Relaxed point defects in C (Fd-3m)

Each is one defect in a periodic cell, named by the atoms that it adds and removes. Nearby atoms may have rearranged, and its site needn't be the most stable one. Unless it was free, the lattice is the bulk crystal's, which may come from another functional.

One interstitial Cu atom (C128Cu, charge +1), loosely relaxed in r2SCAN:
129
Lattice="7.1207 -7.1207 0 7.1207 0 7.1207 0 -7.1207 7.1207" pbc="T T T"
C 6.685 -5.788 1.348
C 4.895 -3.999 1.348
C 3.118 -2.228 1.335
C 1.337 -0.446 1.335
C 7.565 -8.456 2.226
C 5.785 -6.677 2.231
C 4.004 -4.896 2.232
C 2.226 -3.118 2.226
C 6.675 -7.566 3.116
C 4.896 -5.787 3.119
C 8.443 -5.787 3.106
C 3.118 -4.007 3.117
C 6.675 -4.007 3.117
C 1.337 -2.225 3.115
C 4.894 -2.239 3.108
C 3.068 -0.492 3.069
C 7.583 -10.219 3.999
C 5.785 -8.45 4.005
C 9.329 -8.472 4
C 4.004 -6.676 4.007
C 7.559 -6.677 4.004
C 2.23 -4.895 4.005
C 5.783 -4.897 4.006
C 4.003 -3.122 4.006
C 6.685 -9.334 4.894
C 4.897 -7.563 4.896
C 8.443 -7.576 4.895
C 3.119 -5.785 4.896
C 6.674 -5.786 4.895
C 10.102 -5.789 4.894
C 1.349 -3.997 4.895
C 4.896 -4.009 4.897
C 8.444 -3.998 4.896
C 3.106 -2.239 4.896
C 6.684 -2.238 4.898
C 4.892 -0.582 4.901
C 7.6 -12.005 5.798
C 5.795 -10.202 5.796
C 9.345 -10.238 5.786
C 4.004 -8.45 5.786
C 7.562 -8.455 5.786
C 11.112 -8.492 5.798
C 2.23 -6.677 5.787
C 5.784 -6.675 5.785
C 9.311 -6.687 5.796
C 4.004 -4.896 5.786
C 7.558 -4.896 5.786
C 5.784 -3.122 5.788
C 6.677 -11.126 6.677
C 4.895 -9.334 6.684
C 8.456 -9.346 6.676
C 3.118 -7.566 6.675
C 6.675 -7.565 6.675
C 10.235 -7.568 6.678
C 1.35 -5.787 6.685
C 4.896 -5.786 6.673
C 8.444 -5.785 6.683
C 3.116 -4.006 6.676
C 6.676 -4.007 6.675
C 10.196 -3.965 6.716
C 4.897 -2.239 6.686
C 8.458 -2.226 6.675
C 6.723 -0.493 6.724
C 12.02 -5.792 6.807
C 7.582 -13.803 7.582
C 5.794 -12.007 7.6
C 9.345 -12.017 7.566
C 4 -10.223 7.58
C 7.565 -10.234 7.568
C 11.124 -10.237 7.565
C 2.226 -8.457 7.565
C 5.783 -8.455 7.565
C 9.342 -8.457 7.568
C 12.91 -8.473 7.583
C 4.003 -6.676 7.56
C 7.563 -6.675 7.564
C 11.114 -6.687 7.6
C 5.785 -4.894 7.56
C 9.331 -4.892 7.579
C 7.565 -3.116 7.565
C 4.894 -7.574 8.443
C 3.107 -5.786 8.443
C 6.685 -5.784 8.443
C 4.897 -3.995 8.442
C 8.455 -11.127 8.456
C 6.674 -9.346 8.457
C 10.237 -9.346 8.457
C 8.455 -7.565 8.457
C 12.017 -7.575 8.469
C 10.228 -5.785 8.469
C 8.458 -4.007 8.454
C 6.677 -2.226 8.456
C 9.328 -13.802 9.329
C 7.562 -12.017 9.347
C 11.114 -12.004 9.311
C 5.784 -10.238 9.348
C 9.342 -10.235 9.346
C 12.911 -10.22 9.33
C 3.999 -8.472 9.33
C 7.563 -8.456 9.346
C 11.124 -8.455 9.347
C 5.793 -6.684 9.312
C 9.345 -6.676 9.348
C 7.581 -4.89 9.329
C 4.895 -5.781 10.096
C 10.236 -11.125 10.235
C 8.455 -9.345 10.238
C 12.018 -9.332 10.227
C 6.674 -7.565 10.238
C 10.237 -7.565 10.238
C 8.469 -5.784 10.229
C 6.726 -3.956 10.187
C 11.006 -13.904 11.024
C 13.015 -11.896 11.02
C 9.311 -12.006 11.116
C 7.562 -10.238 11.127
C 11.115 -10.203 11.115
C 5.793 -8.49 11.119
C 9.346 -8.456 11.127
C 7.598 -6.685 11.118
Cu 12.029 -12.917 11.995
C 12.022 -10.993 12.011
C 10.229 -9.334 12.017
C 8.469 -7.574 12.018
C 6.813 -5.78 12.019
C 9.331 -10.223 12.91
C 7.58 -8.472 12.912
C 13.007 -13.9 13.027
C 11.026 -11.921 13.007

One interstitial Cu atom (C128Cu, charge +3), loosely relaxed in r2SCAN:
129
Lattice="7.1207 -7.1207 0 7.1207 0 7.1207 0 -7.1207 7.1207" pbc="T T T"
C 3.102 -2.232 1.329
C 1.319 -0.456 1.317
C 6.693 -5.787 1.354
C 4.907 -3.989 1.367
C 7.561 -8.464 2.218
C 5.79 -6.675 2.23
C 4.01 -4.892 2.237
C 2.225 -3.123 2.223
C 3.047 -0.531 3.029
C 6.665 -7.574 3.108
C 4.895 -5.786 3.119
C 8.421 -5.808 3.081
C 3.113 -4.008 3.117
C 6.68 -4.008 3.12
C 1.319 -2.244 3.105
C 4.895 -2.24 3.107
C 7.575 -10.233 4.005
C 5.79 -8.452 4.007
C 9.326 -8.492 3.989
C 4.011 -6.676 4.006
C 7.554 -6.685 3.997
C 2.233 -4.897 4.006
C 5.79 -4.897 4.005
C 4.009 -3.124 4.003
C 9.989 -5.945 4.735
C 6.692 -9.328 4.894
C 4.894 -7.563 4.896
C 8.421 -7.601 4.873
C 3.117 -5.786 4.895
C 6.667 -5.79 4.893
C 1.344 -4.002 4.896
C 4.894 -4.01 4.894
C 8.443 -4.01 4.898
C 3.108 -2.242 4.889
C 6.683 -2.24 4.895
C 4.894 -0.561 4.87
C 7.597 -12.008 5.795
C 5.844 -10.169 5.817
C 9.353 -10.239 5.785
C 7.575 -8.454 5.788
C 11.124 -8.482 5.786
C 4.011 -8.446 5.79
C 2.233 -6.676 5.784
C 5.789 -6.677 5.785
C 9.313 -6.696 5.78
C 4.01 -4.898 5.783
C 7.563 -4.898 5.783
C 5.789 -3.124 5.783
C 6.701 -11.109 6.693
C 4.906 -9.315 6.694
C 8.467 -9.341 6.676
C 3.113 -7.566 6.673
C 6.68 -7.562 6.673
C 10.243 -7.56 6.664
C 1.344 -5.786 6.68
C 4.894 -5.787 6.671
C 8.444 -5.784 6.67
C 3.117 -4.008 6.674
C 6.67 -4.009 6.673
C 10.169 -3.957 6.726
C 4.894 -2.237 6.677
C 8.443 -2.224 6.671
C 6.693 -0.466 6.694
C 12.035 -5.721 6.834
C 7.575 -13.797 7.569
C 5.844 -11.986 7.634
C 9.352 -12.017 7.563
C 4.03 -10.199 7.604
C 7.591 -10.226 7.576
C 11.13 -10.239 7.563
C 2.225 -8.459 7.558
C 9.359 -8.451 7.565
C 12.904 -8.462 7.568
C 5.803 -8.443 7.572
C 4.009 -6.68 7.557
C 7.576 -6.674 7.562
C 11.127 -6.663 7.595
C 5.788 -4.899 7.558
C 9.335 -4.894 7.585
C 7.563 -3.119 7.563
C 4.894 -7.575 8.442
C 3.107 -5.793 8.438
C 6.682 -5.787 8.441
C 4.893 -4.004 8.444
C 8.466 -11.126 8.461
C 6.685 -9.342 8.461
C 10.242 -9.345 8.457
C 8.463 -7.563 8.455
C 12.016 -7.568 8.463
C 10.229 -5.781 8.472
C 8.443 -4.011 8.458
C 6.665 -2.23 8.451
C 9.325 -13.813 9.309
C 7.574 -12.014 9.348
C 11.123 -12.016 9.319
C 12.904 -10.234 9.34
C 4.01 -8.486 9.317
C 7.581 -8.456 9.346
C 11.131 -8.455 9.348
C 5.806 -6.69 9.314
C 9.352 -6.675 9.35
C 7.574 -4.9 9.34
C 5.802 -10.231 9.359
C 9.359 -10.237 9.351
C 4.89 -5.813 10.119
C 10.243 -11.138 10.242
C 8.462 -9.348 10.24
C 12.015 -9.34 10.235
C 6.681 -7.57 10.233
C 10.237 -7.564 10.239
C 8.463 -5.785 10.234
C 6.692 -3.987 10.215
C 11.038 -13.963 10.959
C 9.312 -12.021 11.105
C 13.001 -11.984 11.084
C 7.575 -10.241 11.129
C 11.126 -10.207 11.141
C 5.806 -8.489 11.112
C 9.351 -8.453 11.127
C 7.593 -6.686 11.116
C 10.227 -9.33 12.021
C 8.462 -7.568 12.017
C 6.752 -5.784 12.019
Cu 11.7 -12.847 12.073
C 12.036 -10.97 12.08
C 12.999 -13.84 12.939
C 9.335 -10.218 12.909
C 7.575 -8.464 12.903
C 11.238 -11.721 13.205

One interstitial Cu atom (C128Cu, charge -1), loosely relaxed in r2SCAN:
129
Lattice="7.1207 -7.1207 0 7.1207 0 7.1207 0 -7.1207 7.1207" pbc="T T T"
C 4.901 -4.019 1.328
C 3.123 -2.228 1.337
C 1.354 -0.45 1.347
C 6.712 -5.784 1.374
C 7.571 -8.462 2.233
C 5.793 -6.686 2.243
C 4.01 -4.903 2.22
C 2.228 -3.119 2.226
C 6.679 -7.57 3.125
C 4.901 -5.791 3.118
C 8.439 -5.782 3.093
C 3.122 -4.012 3.111
C 6.676 -4.009 3.11
C 1.341 -2.229 3.122
C 4.902 -2.24 3.105
C 3.114 -0.458 3.103
C 7.568 -10.238 4.006
C 5.782 -8.457 4.002
C 9.347 -8.459 4.007
C 4.007 -6.677 4.003
C 7.565 -6.676 4.002
C 2.231 -4.899 4
C 5.785 -4.899 4.003
C 4.007 -3.123 4.001
C 6.672 -9.346 4.896
C 4.895 -7.566 4.894
C 8.456 -7.563 4.897
C 3.119 -5.789 4.893
C 6.676 -5.786 4.894
C 10.095 -5.708 4.864
C 1.344 -4.008 4.894
C 4.899 -4.01 4.892
C 8.425 -3.985 4.887
C 3.118 -2.234 4.895
C 6.682 -2.235 4.895
C 4.92 -0.533 4.899
C 7.582 -12.026 5.783
C 5.762 -10.217 5.784
C 9.348 -10.239 5.78
C 7.565 -8.457 5.779
C 11.13 -8.474 5.786
C 3.996 -8.446 5.782
C 2.228 -6.678 5.785
C 5.785 -6.677 5.781
C 9.333 -6.66 5.781
C 4.006 -4.899 5.782
C 7.556 -4.89 5.781
C 5.786 -3.121 5.785
C 6.659 -11.147 6.668
C 4.887 -9.339 6.679
C 8.456 -9.349 6.668
C 3.117 -7.565 6.675
C 6.676 -7.568 6.67
C 10.254 -7.552 6.669
C 1.347 -5.794 6.681
C 4.897 -5.788 6.671
C 8.452 -5.778 6.676
C 3.117 -4.009 6.672
C 6.676 -4.008 6.674
C 10.152 -3.928 6.704
C 4.904 -2.239 6.682
C 8.437 -2.204 6.679
C 6.753 -0.527 6.716
C 12.239 -6.016 6.959
C 7.557 -10.245 7.55
C 7.595 -13.814 7.59
C 5.824 -12.061 7.618
C 9.346 -12.021 7.562
C 3.997 -10.238 7.572
C 11.127 -10.24 7.562
C 2.225 -8.457 7.568
C 5.78 -8.459 7.558
C 9.35 -8.452 7.55
C 12.92 -8.49 7.591
C 4.005 -6.678 7.561
C 7.567 -6.674 7.556
C 11.159 -6.717 7.617
C 5.786 -4.898 7.56
C 9.343 -4.888 7.57
C 7.566 -3.118 7.569
C 8.452 -11.129 8.447
C 6.674 -9.353 8.445
C 10.238 -9.344 8.447
C 4.899 -7.574 8.444
C 8.462 -7.566 8.444
C 3.115 -5.787 8.449
C 6.684 -5.789 8.443
C 10.248 -5.791 8.449
C 4.898 -4.006 8.448
C 12.011 -7.604 8.493
C 8.461 -4.013 8.455
C 6.681 -2.244 8.467
C 9.345 -13.798 9.346
C 11.12 -12.012 9.323
C 5.782 -10.248 9.335
C 9.338 -10.233 9.326
C 12.908 -10.237 9.343
C 4.006 -8.465 9.339
C 7.566 -8.46 9.333
C 5.793 -6.689 9.316
C 9.356 -6.675 9.334
C 7.579 -4.896 9.334
C 7.575 -12.023 9.353
C 11.13 -8.468 9.351
C 10.223 -11.115 10.212
C 8.453 -9.345 10.228
C 12.012 -9.33 10.216
C 6.682 -7.574 10.228
C 10.239 -7.567 10.231
C 4.908 -5.796 10.163
C 8.472 -5.793 10.223
C 6.697 -4 10.215
C 12.966 -12.017 11.029
C 11.115 -13.832 11.069
C 9.283 -12.003 11.078
C 7.551 -10.234 11.121
C 11.104 -10.17 11.074
C 5.794 -8.484 11.117
C 9.34 -8.444 11.122
C 7.598 -6.692 11.112
C 11.915 -10.96 11.992
C 10.212 -9.312 12.008
C 8.466 -7.574 12.013
C 6.777 -5.815 12.005
Cu 11.963 -12.734 12.401
C 10.718 -11.636 12.689
C 9.294 -10.186 12.924
C 7.587 -8.48 12.916
C 13.034 -13.949 13.025

One interstitial Cu atom (C128Cu, charge -3), loosely relaxed in r2SCAN:
129
Lattice="7.1207 -7.1207 0 7.1207 0 7.1207 0 -7.1207 7.1207" pbc="T T T"
C 3.112 -2.254 1.302
C 1.341 -0.435 1.343
C 6.699 -5.772 1.359
C 4.906 -3.988 1.351
C 7.561 -8.452 2.223
C 5.792 -6.667 2.233
C 4.006 -4.891 2.228
C 2.217 -3.118 2.221
C 3.054 -0.529 3
C 6.682 -7.556 3.119
C 4.9 -5.782 3.117
C 8.472 -5.785 3.127
C 3.112 -4.014 3.113
C 6.685 -4.006 3.114
C 4.914 -2.287 3.061
C 1.322 -2.228 3.117
C 7.567 -10.229 4.004
C 9.316 -8.463 3.991
C 5.789 -8.446 4.009
C 4.007 -6.67 4.005
C 7.573 -6.67 4.008
C 2.227 -4.889 4.008
C 5.788 -4.893 4.006
C 4.001 -3.137 3.986
C 4.733 -0.832 4.582
C 6.685 -9.329 4.902
C 4.899 -7.56 4.897
C 8.464 -7.556 4.897
C 3.119 -5.781 4.899
C 6.675 -5.779 4.898
C 1.352 -3.986 4.903
C 4.895 -4.006 4.89
C 8.43 -3.975 4.887
C 3.082 -2.258 4.89
C 6.688 -2.231 4.879
C 10.024 -5.584 5.083
C 11.104 -8.513 5.724
C 7.614 -11.974 5.788
C 5.794 -10.205 5.795
C 9.336 -10.239 5.779
C 4.006 -8.448 5.786
C 7.577 -8.439 5.783
C 2.231 -6.668 5.791
C 5.788 -6.669 5.788
C 9.308 -6.632 5.818
C 4.008 -4.893 5.785
C 7.553 -4.886 5.791
C 5.781 -3.109 5.776
C 6.697 -11.097 6.692
C 4.901 -9.334 6.677
C 8.469 -9.333 6.674
C 3.117 -7.56 6.675
C 6.682 -7.557 6.677
C 10.247 -7.544 6.655
C 1.356 -5.774 6.686
C 4.897 -5.784 6.676
C 8.425 -5.786 6.705
C 3.119 -4 6.677
C 6.668 -3.998 6.674
C 10.219 -3.936 6.724
C 4.893 -2.22 6.655
C 8.44 -2.204 6.669
C 6.703 -0.409 6.703
C 12.075 -5.708 6.8
C 7.592 -13.802 7.59
C 5.805 -11.965 7.63
C 9.361 -12.014 7.574
C 3.997 -10.217 7.577
C 7.584 -10.215 7.573
C 11.133 -10.228 7.565
C 2.218 -8.456 7.561
C 5.791 -8.452 7.554
C 9.359 -8.438 7.561
C 12.9 -8.439 7.552
C 4.007 -6.678 7.563
C 7.558 -6.663 7.578
C 11.138 -6.651 7.581
C 5.788 -4.893 7.568
C 9.332 -4.878 7.584
C 7.554 -3.104 7.568
C 4.9 -7.585 8.434
C 8.473 -11.118 8.466
C 6.685 -9.339 8.454
C 10.245 -9.338 8.454
C 8.464 -7.561 8.455
C 12.02 -7.556 8.457
C 3.123 -5.795 8.46
C 6.693 -5.788 8.451
C 10.238 -5.775 8.467
C 4.892 -4.005 8.461
C 8.444 -4 8.469
C 6.663 -2.216 8.45
C 9.332 -13.813 9.335
C 5.788 -10.259 9.324
C 12.904 -10.231 9.348
C 3.982 -8.51 9.279
C 7.58 -8.447 9.346
C 11.131 -8.446 9.347
C 5.82 -6.679 9.311
C 7.583 -12.017 9.363
C 11.134 -12.034 9.35
C 9.363 -10.235 9.353
C 9.346 -6.664 9.351
C 7.56 -4.891 9.353
C 8.464 -9.343 10.238
C 12.018 -9.337 10.239
C 6.697 -7.57 10.237
C 10.238 -7.557 10.238
C 4.917 -5.846 10.156
C 8.455 -5.78 10.245
C 6.679 -3.993 10.247
C 10.248 -11.136 10.256
C 4.163 -7.077 10.7
C 12.927 -11.992 11.143
C 7.561 -10.222 11.133
C 11.127 -10.221 11.133
C 5.816 -8.561 11.064
C 9.344 -8.446 11.13
C 7.566 -6.666 11.135
C 9.318 -11.984 11.162
C 12.02 -11.069 12.042
C 10.233 -9.331 12.022
C 8.454 -7.558 12.019
Cu 11.665 -13.396 12.149
C 6.746 -5.735 12.065
C 9.325 -10.207 12.917
C 7.55 -8.442 12.902
C 11.068 -11.887 12.99
C 13.135 -13.59 13.128

One interstitial Cu atom (C128Cu, charge -2, atomic moments summing to 0.6 μB), loosely relaxed in r2SCAN:
129
Lattice="7.1207 -7.1207 0 7.1207 0 7.1207 0 -7.1207 7.1207" pbc="T T T"
C 4.896 -4.018 1.328
C 1.348 -0.451 1.348
C 6.706 -5.79 1.365
C 3.117 -2.221 1.353
C 7.566 -8.467 2.236
C 5.789 -6.688 2.235
C 4.008 -4.903 2.219
C 2.223 -3.12 2.231
C 6.674 -7.574 3.124
C 4.898 -5.793 3.115
C 8.446 -5.783 3.102
C 3.12 -4.015 3.112
C 6.675 -4.013 3.108
C 1.331 -2.235 3.128
C 4.902 -2.239 3.108
C 3.122 -0.451 3.122
C 7.551 -10.252 4.011
C 5.775 -8.461 4.005
C 9.346 -8.461 4.009
C 4.005 -6.679 4.001
C 7.564 -6.679 4.004
C 2.233 -4.905 3.997
C 5.784 -4.902 4.001
C 4.006 -3.124 4.001
C 6.655 -9.354 4.9
C 4.89 -7.564 4.896
C 8.457 -7.565 4.898
C 3.117 -5.791 4.892
C 6.674 -5.789 4.894
C 10.149 -5.725 4.869
C 1.34 -4.015 4.892
C 4.897 -4.012 4.892
C 8.427 -3.989 4.891
C 3.118 -2.236 4.895
C 6.678 -2.237 4.893
C 4.919 -0.502 4.896
C 7.585 -12.042 5.769
C 5.718 -10.172 5.809
C 9.346 -10.245 5.78
C 7.558 -8.462 5.778
C 11.131 -8.473 5.783
C 3.985 -8.432 5.789
C 2.227 -6.682 5.783
C 5.783 -6.68 5.782
C 9.345 -6.66 5.779
C 4.005 -4.903 5.783
C 7.558 -4.894 5.782
C 5.786 -3.125 5.785
C 6.653 -11.147 6.659
C 8.453 -9.355 6.666
C 4.886 -9.309 6.707
C 3.112 -7.557 6.679
C 6.674 -7.571 6.671
C 10.252 -7.559 6.666
C 1.347 -5.796 6.677
C 4.896 -5.79 6.675
C 8.456 -5.78 6.673
C 3.117 -4.014 6.674
C 6.675 -4.011 6.676
C 10.125 -3.929 6.737
C 4.901 -2.241 6.68
C 8.43 -2.206 6.68
C 6.729 -0.519 6.697
C 12.204 -5.999 6.888
C 7.554 -10.252 7.548
C 9.349 -8.459 7.549
C 7.584 -13.816 7.579
C 5.814 -12.064 7.604
C 9.349 -12.028 7.565
C 3.987 -10.225 7.587
C 11.129 -10.248 7.565
C 2.221 -8.454 7.573
C 5.774 -8.45 7.573
C 12.917 -8.487 7.585
C 4.005 -6.68 7.566
C 7.569 -6.679 7.551
C 11.155 -6.713 7.592
C 5.786 -4.904 7.561
C 9.331 -4.885 7.577
C 7.562 -3.119 7.573
C 8.453 -11.134 8.446
C 6.673 -9.358 8.442
C 10.238 -9.351 8.447
C 4.903 -7.585 8.441
C 8.463 -7.573 8.44
C 6.686 -5.798 8.437
C 10.249 -5.791 8.441
C 12.011 -7.6 8.481
C 3.124 -5.789 8.46
C 4.9 -4.015 8.459
C 8.465 -4.016 8.453
C 6.673 -2.248 8.472
C 11.137 -12.026 9.346
C 5.78 -10.251 9.333
C 9.34 -10.243 9.327
C 4.005 -8.459 9.349
C 7.568 -8.475 9.326
C 11.13 -8.47 9.348
C 5.787 -6.719 9.298
C 9.362 -6.678 9.325
C 7.593 -4.892 9.319
C 9.35 -13.8 9.352
C 7.573 -12.027 9.351
C 12.906 -10.253 9.358
C 10.233 -11.119 10.217
C 8.453 -9.351 10.225
C 12.003 -9.34 10.224
C 6.69 -7.594 10.215
C 10.238 -7.568 10.226
C 4.949 -5.832 10.169
C 8.483 -5.801 10.214
C 6.708 -4.036 10.206
C 6.013 -5.102 10.889
C 11.137 -13.801 11.117
C 9.302 -12.009 11.089
C 7.552 -10.238 11.119
C 11.063 -10.137 11.08
C 5.791 -8.485 11.114
C 9.325 -8.438 11.12
C 7.634 -6.729 11.105
C 10.184 -9.288 11.994
C 8.474 -7.586 12.006
C 6.815 -5.866 11.952
C 11.709 -10.756 12.166
Cu 12.18 -12.409 12.379
C 10.734 -11.647 12.77
C 9.279 -10.182 12.924
C 7.579 -8.478 12.912
C 12.991 -13.938 12.97

One interstitial Cu atom (C128Cu, atomic moments summing to 0.7 μB), loosely relaxed in r2SCAN:
129
Lattice="7.1207 -7.1207 0 7.1207 0 7.1207 0 -7.1207 7.1207" pbc="T T T"
C 4.898 -4.019 1.331
C 3.123 -2.228 1.338
C 1.354 -0.451 1.348
C 6.711 -5.788 1.372
C 7.571 -8.462 2.234
C 5.792 -6.686 2.24
C 4.008 -4.902 2.223
C 2.228 -3.119 2.227
C 6.679 -7.57 3.123
C 4.899 -5.79 3.117
C 8.438 -5.782 3.096
C 3.121 -4.011 3.113
C 6.673 -4.008 3.11
C 1.342 -2.228 3.121
C 4.9 -2.237 3.107
C 3.109 -0.458 3.103
C 7.571 -10.234 4.005
C 5.783 -8.454 4.003
C 9.346 -8.459 4.008
C 4.005 -6.676 4.003
C 7.563 -6.676 4.004
C 2.229 -4.898 4.001
C 5.784 -4.898 4.003
C 4.006 -3.122 4.002
C 6.675 -9.343 4.894
C 4.895 -7.564 4.893
C 8.454 -7.565 4.896
C 3.119 -5.788 4.892
C 6.674 -5.786 4.893
C 10.095 -5.72 4.86
C 1.345 -4.005 4.894
C 4.897 -4.01 4.893
C 8.427 -3.987 4.885
C 3.115 -2.235 4.896
C 6.682 -2.236 4.896
C 4.918 -0.54 4.91
C 7.587 -12.021 5.786
C 5.766 -10.214 5.783
C 9.346 -10.239 5.782
C 7.564 -8.456 5.78
C 11.125 -8.479 5.79
C 3.998 -8.447 5.781
C 2.23 -6.678 5.785
C 5.784 -6.677 5.782
C 9.329 -6.662 5.783
C 4.005 -4.898 5.782
C 7.556 -4.892 5.781
C 5.786 -3.123 5.785
C 6.662 -11.146 6.668
C 4.888 -9.337 6.679
C 8.455 -9.348 6.669
C 3.117 -7.566 6.675
C 6.676 -7.567 6.671
C 10.25 -7.557 6.672
C 1.348 -5.795 6.682
C 4.897 -5.787 6.672
C 8.449 -5.78 6.677
C 3.117 -4.009 6.673
C 6.676 -4.008 6.674
C 10.16 -3.934 6.7
C 4.903 -2.24 6.683
C 8.447 -2.215 6.678
C 6.761 -0.535 6.728
C 12.204 -5.991 6.936
C 7.596 -13.814 7.593
C 5.82 -12.053 7.616
C 9.346 -12.02 7.561
C 3.999 -10.234 7.569
C 7.557 -10.243 7.553
C 11.126 -10.24 7.562
C 2.229 -8.458 7.57
C 5.781 -8.457 7.56
C 9.347 -8.453 7.554
C 12.92 -8.492 7.594
C 4.004 -6.677 7.56
C 7.565 -6.674 7.559
C 11.147 -6.716 7.616
C 5.785 -4.897 7.56
C 9.34 -4.891 7.568
C 7.567 -3.121 7.569
C 8.451 -11.129 8.446
C 6.673 -9.351 8.446
C 10.237 -9.344 8.447
C 4.897 -7.573 8.445
C 8.458 -7.565 8.446
C 3.114 -5.786 8.448
C 6.683 -5.787 8.445
C 4.897 -4.004 8.447
C 12.014 -7.603 8.493
C 10.245 -5.79 8.452
C 8.461 -4.012 8.456
C 6.682 -2.242 8.467
C 9.345 -13.798 9.344
C 11.117 -12.009 9.32
C 5.781 -10.244 9.336
C 9.335 -10.231 9.327
C 12.907 -10.233 9.339
C 4.005 -8.463 9.341
C 7.563 -8.459 9.335
C 5.792 -6.686 9.317
C 9.351 -6.674 9.335
C 7.578 -4.894 9.334
C 7.571 -12.022 9.351
C 11.128 -8.464 9.35
C 10.221 -11.113 10.212
C 8.451 -9.343 10.228
C 12.011 -9.328 10.216
C 6.679 -7.571 10.229
C 10.237 -7.564 10.23
C 4.903 -5.788 10.156
C 8.469 -5.791 10.224
C 6.7 -3.988 10.208
C 12.955 -11.985 11.016
C 11.1 -13.823 11.066
C 9.281 -12.001 11.076
C 7.552 -10.234 11.119
C 11.101 -10.168 11.073
C 5.794 -8.482 11.118
C 9.339 -8.446 11.12
C 7.594 -6.692 11.113
C 11.936 -10.959 11.981
C 10.213 -9.315 12.006
C 8.466 -7.574 12.015
C 6.786 -5.81 12.009
Cu 12.014 -12.767 12.35
C 10.781 -11.698 12.738
C 9.296 -10.189 12.918
C 7.591 -8.484 12.917
C 13.036 -13.971 13.04

One interstitial Cu atom (C128Cu, charge +2, atomic moments summing to 0.8 μB), loosely relaxed in r2SCAN:
129
Lattice="7.1207 -7.1207 0 7.1207 0 7.1207 0 -7.1207 7.1207" pbc="T T T"
C 3.107 -2.227 1.335
C 1.323 -0.454 1.319
C 6.694 -5.785 1.353
C 4.906 -3.99 1.364
C 7.559 -8.462 2.22
C 5.788 -6.675 2.229
C 4.009 -4.893 2.236
C 2.224 -3.124 2.224
C 3.054 -0.529 3.032
C 6.666 -7.572 3.11
C 4.897 -5.786 3.119
C 8.427 -5.8 3.087
C 3.116 -4.009 3.118
C 6.679 -4.008 3.119
C 1.323 -2.242 3.108
C 4.896 -2.24 3.107
C 7.574 -10.233 4.004
C 5.787 -8.453 4.007
C 9.323 -8.489 3.99
C 4.008 -6.676 4.006
C 7.552 -6.684 3.997
C 2.231 -4.898 4.006
C 5.788 -4.898 4.006
C 4.007 -3.124 4.004
C 10.006 -5.927 4.754
C 6.694 -9.329 4.897
C 4.897 -7.563 4.895
C 8.427 -7.595 4.882
C 3.119 -5.786 4.895
C 6.672 -5.789 4.893
C 1.346 -4.002 4.896
C 4.897 -4.01 4.895
C 8.446 -4.009 4.897
C 3.108 -2.241 4.889
C 6.684 -2.239 4.894
C 4.894 -0.563 4.874
C 7.594 -12.008 5.795
C 5.837 -10.173 5.813
C 9.35 -10.239 5.785
C 7.57 -8.455 5.786
C 11.121 -8.484 5.787
C 4.009 -8.446 5.789
C 2.231 -6.676 5.784
C 5.788 -6.676 5.784
C 9.307 -6.7 5.78
C 4.008 -4.898 5.784
C 7.562 -4.898 5.784
C 5.788 -3.122 5.783
C 6.701 -11.112 6.691
C 4.905 -9.318 6.691
C 8.467 -9.341 6.675
C 3.115 -7.564 6.673
C 6.679 -7.563 6.673
C 10.244 -7.559 6.665
C 1.345 -5.786 6.68
C 4.896 -5.787 6.671
C 8.446 -5.785 6.673
C 3.118 -4.008 6.674
C 6.673 -4.009 6.673
C 10.184 -3.945 6.736
C 4.897 -2.237 6.678
C 8.448 -2.226 6.671
C 6.697 -0.467 6.695
C 12.039 -5.726 6.832
C 7.574 -13.798 7.57
C 5.836 -11.99 7.629
C 9.35 -12.017 7.563
C 4.016 -10.197 7.605
C 7.587 -10.227 7.575
C 11.129 -10.239 7.563
C 2.224 -8.458 7.558
C 9.357 -8.451 7.565
C 12.905 -8.463 7.57
C 5.796 -8.447 7.57
C 4.007 -6.677 7.558
C 7.571 -6.675 7.562
C 11.124 -6.663 7.593
C 5.788 -4.898 7.559
C 9.335 -4.893 7.579
C 7.562 -3.119 7.563
C 4.895 -7.575 8.441
C 3.107 -5.793 8.44
C 6.683 -5.788 8.443
C 4.896 -4.004 8.445
C 8.466 -11.127 8.461
C 6.685 -9.342 8.46
C 10.243 -9.346 8.456
C 8.463 -7.563 8.454
C 12.017 -7.567 8.462
C 10.229 -5.78 8.47
C 8.449 -4.011 8.456
C 6.669 -2.229 8.453
C 9.323 -13.812 9.313
C 7.57 -12.017 9.347
C 11.121 -12.015 9.319
C 12.905 -10.233 9.34
C 4.004 -8.484 9.318
C 7.578 -8.457 9.345
C 11.129 -8.455 9.347
C 5.801 -6.692 9.314
C 9.351 -6.675 9.348
C 7.575 -4.898 9.337
C 5.796 -10.232 9.356
C 9.356 -10.236 9.35
C 4.893 -5.809 10.116
C 10.243 -11.137 10.242
C 8.463 -9.348 10.24
C 12.017 -9.341 10.235
C 6.683 -7.57 10.232
C 10.239 -7.565 10.238
C 8.465 -5.787 10.233
C 6.697 -3.987 10.214
C 11.023 -13.958 10.963
C 9.307 -12.022 11.103
C 12.999 -11.976 11.081
C 7.571 -10.241 11.127
C 11.123 -10.21 11.138
C 5.801 -8.488 11.112
C 9.351 -8.455 11.127
C 7.593 -6.687 11.117
C 10.23 -9.334 12.023
C 8.465 -7.571 12.016
C 6.759 -5.786 12.016
Cu 11.729 -12.859 12.061
C 12.04 -10.97 12.077
C 12.998 -13.842 12.947
C 9.334 -10.224 12.909
C 7.574 -8.465 12.904
C 11.216 -11.745 13.181
